Relaxed structures: Pnma GaO2H(100) on P3221 SiO2(01-11)

5 cells of GaO2H(100) on 2 of SiO2(01-11), with [02-1] along [1-213]; the film is strained by +3.3% and −2.9% in the plane and +0.4% along its normal. The learned potential PET-MAD placed the film on the substrate, for up to three pairs of terminations. DFT then relaxed up to 6 Å on each side of the interface, with the rest of the substrate held and the rest of the film rigid, and the same atoms of each slab alone.

The interface (40 Ga, 40 H, 152 O and 36 Si atoms), relaxed in r2SCAN+rVV10:
268
Lattice="-2.437 6.8404 0 -9.748 0 0 0 0 51.84" pbc="T T F"
O -11.077 5.478 6.553
O -6.203 5.478 6.553
O -7.939 3.472 7.352
O -3.066 3.472 7.352
Si -7.017 4.816 7.667
Si -2.143 4.816 7.667
O -9.861 1.616 7.817
O -4.987 1.616 7.817
Si -8.438 2.265 8.237
Si -3.564 2.265 8.237
O -7.445 0.99 8.366
O -2.571 0.99 8.366
Si -5.941 0.562 8.522
Si -1.067 0.562 8.522
O -8.102 5.864 8.456
O -3.228 5.864 8.456
O -11.042 4.306 9.025
O -6.168 4.306 9.025
O -8.648 2.708 9.798
O -3.774 2.708 9.798
O -5.596 0.84 10.468
O -0.722 0.84 10.468
Si -11.028 4.703 10.556
Si -6.154 4.703 10.556
O -10.036 5.973 10.84
O -5.162 5.973 10.84
Si -9.575 2.236 10.99
Si -4.701 2.236 10.99
O -7.569 5.136 11.191
O -2.695 5.136 11.191
O -10.605 3.386 11.419
O -5.731 3.386 11.419
Si -8.588 6.329 11.41
Si -3.714 6.329 11.41
O -8.641 1.922 12.246
O -3.767 1.922 12.246
O -8.641 6.646 12.986
O -3.767 6.646 12.986
Si -8.616 2.183 13.841
Si -3.742 2.183 13.841
O -10.51 5.115 13.989
O -5.636 5.115 13.989
O -7.656 3.445 14.162
O -2.782 3.445 14.162
Si -9.575 6.402 14.277
Si -4.701 6.402 14.277
O -10.093 2.519 14.392
O -5.219 2.519 14.392
O -8.073 0.849 14.564
O -3.199 0.849 14.564
Si -11.053 3.78 14.712
Si -6.179 3.78 14.712
O -8.641 6.158 15.567
O -3.767 6.158 15.567
O -11.078 4.042 16.308
O -6.204 4.042 16.308
Si -8.616 6.419 17.163
Si -3.742 6.419 17.163
O -8.073 2.51 17.311
O -3.199 2.51 17.311
O -5.219 0.84 17.483
O -0.345 0.84 17.483
Si -7.138 3.797 17.598
Si -2.264 3.797 17.598
O -10.093 6.755 17.713
O -5.219 6.755 17.713
O -8.073 5.085 17.885
O -3.199 5.085 17.885
Si -8.616 1.176 18.034
Si -3.742 1.176 18.034
O -6.204 3.553 18.889
O -1.33 3.553 18.889
O -8.641 1.437 19.629
O -3.767 1.437 19.629
Si -11.054 3.833 20.481
Si -6.196 3.798 20.482
O -3.256 6.743 20.613
O -8.038 6.729 20.675
Si -9.628 1.192 20.886
Si -4.689 1.197 20.934
O -10.093 5.083 20.856
O -5.26 5.065 20.857
O -7.691 4.103 20.984
O -2.807 4.15 20.965
O -10.554 2.475 21.18
O -5.65 2.468 21.205
Si -3.756 5.394 21.348
Si -8.591 5.385 21.385
O -8.748 0.944 22.198
O -3.775 1.038 22.253
O -8.48 5.582 22.985
O -3.7 5.569 22.953
Si -8.53 1.184 23.768
O -10.485 4.123 23.791
Si -3.625 1.18 23.854
O -7.449 2.404 23.889
O -2.63 2.405 24.185
O -5.358 4.016 24.282
Si -9.473 5.332 24.251
Si -4.532 5.411 24.326
O -5.564 6.622 24.44
O -10.397 6.664 24.365
O -5.048 1.465 24.605
O -9.86 1.647 24.581
Si -6.107 2.671 24.707
Si -1.177 2.883 24.727
O -8.708 4.909 25.594
O -3.469 5.541 25.575
H -2.799 4.858 25.758
O -6.595 2.668 26.333
O -1.264 3.457 26.261
H -7.489 3.055 26.468
O -2.314 1.076 26.763
O -5.73 5.175 26.818
H -3.228 1.354 26.945
O -10.079 6.776 26.883
H -6.648 5.479 26.985
H -8.559 0.198 27.14
Ga -9.496 4.947 27.341
Ga -4.287 6.282 27.597
Ga -0.954 2.199 27.668
Ga -6.274 0.78 27.845
Ga -5.257 3.651 27.832
O -4.745 1.858 28.036
O -9.08 3.211 28.013
O -0.246 0.473 28.057
O -7.99 5.93 28.114
O -3.671 4.571 28.157
O -10.729 5.239 29.094
O -2.012 2.519 29.203
O -5.397 6.626 29.224
O -7.37 1.205 29.285
O -6.43 3.853 29.251
Ga -8.929 0.124 29.638
Ga -8.073 2.932 29.649
Ga -2.537 4.281 29.645
Ga -3.572 1.516 29.676
Ga -6.972 5.624 29.696
H -9.47 4.923 30.117
H -10.464 2.14 30.233
H -4.07 6.261 30.184
H -6.059 0.82 30.295
H -5.092 3.484 30.299
O -5.144 0.524 30.539
O -9.551 1.879 30.524
O -4.172 3.219 30.538
O -8.588 4.634 30.513
O -3.17 5.988 30.522
O -2.98 1.302 31.647
O -7.367 2.67 31.647
O -2.005 4.038 31.647
O -6.392 5.406 31.647
O -10.779 6.774 31.647
H -2.087 1.005 31.977
H -6.473 2.373 31.977
H -10.86 3.742 31.977
H -5.499 5.11 31.977
H -9.885 6.478 31.977
Ga -4.55 0.287 32.503
Ga -8.936 1.655 32.503
Ga -3.575 3.023 32.503
Ga -7.962 4.392 32.503
Ga -2.6 5.76 32.503
O -0.775 0.662 32.98
O -5.162 2.03 32.98
O -9.548 3.398 32.98
O -4.187 4.766 32.98
O -8.573 6.134 32.98
O -7.842 1.346 34.092
O -2.481 2.714 34.092
O -6.867 4.082 34.092
O -11.254 5.45 34.092
O -5.893 6.818 34.092
Ga -1.868 0.971 34.567
Ga -6.255 2.34 34.567
Ga -10.641 3.708 34.567
Ga -5.28 5.076 34.567
Ga -9.666 6.444 34.567
H -4.769 0.321 35.09
H -9.156 1.689 35.09
H -3.794 3.057 35.09
H -8.181 4.425 35.09
H -2.82 5.793 35.09
O -5.659 0.619 35.426
O -10.046 1.987 35.426
O -4.684 3.355 35.426
O -9.071 4.723 35.426
O -3.709 6.091 35.426
O -2.47 1.202 36.544
O -6.857 2.57 36.544
O -1.495 3.938 36.544
O -5.882 5.306 36.544
O -10.269 6.674 36.544
H -8.722 0.133 36.88
H -3.36 1.501 36.88
H -7.747 2.869 36.88
H -2.385 4.238 36.88
H -6.772 5.606 36.88
Ga -6.262 0.85 37.403
Ga -0.9 2.218 37.403
Ga -5.287 3.586 37.403
Ga -9.674 4.955 37.403
Ga -4.312 6.322 37.403
O -0.288 0.476 37.882
O -4.675 1.844 37.882
O -9.061 3.212 37.882
O -3.7 4.58 37.882
O -8.087 5.948 37.882
O -7.352 1.158 38.993
O -1.99 2.526 38.993
O -6.377 3.894 38.993
O -10.764 5.262 38.993
O -5.402 6.63 38.993
Ga -8.94 0.166 39.469
Ga -3.578 1.534 39.469
Ga -7.965 2.902 39.469
Ga -2.603 4.27 39.469
Ga -6.99 5.638 39.469
H -6.044 0.812 39.997
H -10.431 2.18 39.997
H -5.069 3.548 39.997
H -9.456 4.916 39.997
H -4.095 6.284 39.997
O -5.15 0.517 40.325
O -9.536 1.885 40.325
O -4.175 3.253 40.325
O -8.562 4.621 40.325
O -3.2 5.989 40.325
O -2.987 1.31 41.451
O -7.373 2.678 41.451
O -2.012 4.046 41.451
O -6.398 5.415 41.451
O -10.785 6.783 41.451
H -2.08 1.033 41.758
H -6.467 2.401 41.758
H -10.853 3.769 41.758
H -5.492 5.138 41.758
H -9.878 6.506 41.758
Ga -4.549 0.296 42.314
Ga -8.935 1.664 42.314
Ga -3.574 3.032 42.314
Ga -7.961 4.4 42.314
Ga -2.599 5.768 42.314
O -0.787 0.676 42.736
O -5.174 2.044 42.736
O -9.56 3.412 42.736
O -4.199 4.78 42.736
O -8.585 6.148 42.736
O -7.902 1.367 43.922
O -2.541 2.735 43.922
O -6.928 4.103 43.922
O -11.314 5.471 43.922
O -5.953 6.839 43.922
Ga -1.86 0.979 44.279
Ga -6.247 2.347 44.279
Ga -10.633 3.715 44.279
Ga -5.272 5.083 44.279
Ga -9.659 6.451 44.279
H -5.022 0.419 45.139
H -9.409 1.787 45.139
H -4.048 3.155 45.139
H -8.434 4.523 45.139
H -3.073 5.891 45.139
O -5.939 0.719 45.285
O -10.326 2.087 45.285
O -4.965 3.455 45.285
O -9.351 4.823 45.285
O -3.99 6.191 45.285

The strained slab of Pnma GaO2H(100) alone (40 Ga, 40 H and 80 O atoms), relaxed in r2SCAN+rVV10:
160
Lattice="-2.437 6.8404 0 -9.748 0 0 0 0 32" pbc="T T F"
O -2.211 1.092 6.705
O -6.598 2.461 6.706
O -10.985 3.829 6.706
O -5.623 5.196 6.705
O -10.01 6.566 6.705
H -8.492 0.029 6.823
H -3.131 1.396 6.82
H -7.518 2.764 6.823
H -2.157 4.131 6.823
H -6.543 5.499 6.823
Ga -6.295 0.833 7.707
Ga -0.934 2.201 7.707
Ga -5.32 3.569 7.707
Ga -9.707 4.938 7.706
Ga -4.346 6.305 7.707
O -0.254 0.445 8.075
O -4.64 1.814 8.075
O -9.027 3.182 8.075
O -3.665 4.549 8.075
O -8.051 5.918 8.074
O -7.364 1.137 9.25
O -2.004 2.504 9.248
O -6.389 3.872 9.249
O -10.776 5.241 9.248
O -5.415 6.609 9.249
Ga -8.962 0.149 9.672
Ga -3.601 1.517 9.672
Ga -7.988 2.885 9.672
Ga -2.626 4.253 9.672
Ga -7.013 5.621 9.672
H -6.067 0.78 10.244
H -10.454 2.15 10.244
H -5.093 3.517 10.243
H -9.48 4.884 10.244
H -4.119 6.254 10.244
O -5.158 0.502 10.541
O -9.545 1.871 10.541
O -4.184 3.239 10.54
O -8.571 4.606 10.541
O -3.21 5.975 10.54
O -2.997 1.292 11.661
O -7.383 2.66 11.661
O -2.022 4.028 11.661
O -6.408 5.396 11.661
O -10.795 6.764 11.661
H -2.103 0.995 11.992
H -6.49 2.364 11.992
H -10.877 3.732 11.992
H -5.515 5.1 11.992
H -9.902 6.468 11.992
Ga -4.566 0.277 12.517
Ga -8.953 1.645 12.517
Ga -3.591 3.014 12.517
Ga -7.978 4.382 12.517
Ga -2.617 5.75 12.517
O -0.791 0.652 12.995
O -5.178 2.02 12.995
O -9.565 3.388 12.995
O -4.203 4.756 12.995
O -8.59 6.124 12.995
O -7.858 1.336 14.106
O -2.497 2.704 14.106
O -6.884 4.072 14.106
O -11.27 5.44 14.106
O -5.909 6.808 14.106
Ga -1.885 0.962 14.581
Ga -6.271 2.329 14.581
Ga -10.658 3.698 14.581
Ga -5.296 5.066 14.581
Ga -9.683 6.434 14.581
H -4.786 0.311 15.105
H -9.172 1.679 15.105
H -3.811 3.047 15.105
H -8.197 4.415 15.105
H -2.836 5.783 15.105
O -5.675 0.609 15.441
O -10.062 1.977 15.441
O -4.701 3.345 15.441
O -9.087 4.713 15.441
O -3.726 6.081 15.441
O -2.487 1.192 16.558
O -6.873 2.56 16.558
O -1.512 3.928 16.558
O -5.898 5.296 16.558
O -10.285 6.664 16.558
H -8.738 0.123 16.894
H -3.377 1.491 16.894
H -7.763 2.86 16.894
H -2.402 4.228 16.894
H -6.788 5.596 16.894
Ga -6.278 0.84 17.417
Ga -0.917 2.208 17.417
Ga -5.303 3.576 17.417
Ga -9.69 4.944 17.417
Ga -4.329 6.312 17.417
O -0.305 0.466 17.896
O -4.691 1.834 17.896
O -9.078 3.202 17.896
O -3.716 4.57 17.896
O -8.103 5.938 17.896
O -7.368 1.148 19.007
O -2.007 2.516 19.007
O -6.393 3.884 19.007
O -10.78 5.252 19.007
O -5.418 6.62 19.007
Ga -8.956 0.155 19.483
Ga -3.595 1.524 19.483
Ga -7.981 2.892 19.483
Ga -2.62 4.26 19.483
Ga -7.006 5.628 19.483
H -6.061 0.802 20.012
H -10.447 2.17 20.012
H -5.086 3.538 20.012
H -9.472 4.906 20.012
H -4.111 6.274 20.012
O -5.166 0.507 20.34
O -9.553 1.875 20.34
O -4.191 3.243 20.34
O -8.578 4.611 20.34
O -3.217 5.979 20.34
O -3.003 1.3 21.465
O -7.39 2.668 21.465
O -2.028 4.036 21.465
O -6.415 5.404 21.465
O -10.801 6.773 21.465
H -2.096 1.023 21.772
H -6.483 2.391 21.772
H -10.87 3.759 21.772
H -5.508 5.128 21.772
H -9.895 6.496 21.772
Ga -4.565 0.286 22.328
Ga -8.952 1.654 22.328
Ga -3.591 3.022 22.328
Ga -7.977 4.39 22.328
Ga -2.616 5.758 22.328
O -0.803 0.666 22.75
O -5.19 2.034 22.75
O -9.577 3.402 22.75
O -4.215 4.77 22.75
O -8.602 6.138 22.75
O -7.919 1.357 23.936
O -2.558 2.724 23.936
O -6.944 4.093 23.936
O -11.331 5.461 23.936
O -5.969 6.829 23.936
Ga -1.877 0.969 24.294
Ga -6.263 2.337 24.294
Ga -10.65 3.705 24.294
Ga -5.288 5.073 24.294
Ga -9.675 6.441 24.294
H -5.039 0.409 25.154
H -9.425 1.777 25.154
H -4.064 3.145 25.154
H -8.451 4.513 25.154
H -3.089 5.881 25.154
O -5.956 0.709 25.299
O -10.342 2.077 25.299
O -4.981 3.445 25.299
O -9.368 4.813 25.299
O -4.006 6.181 25.299
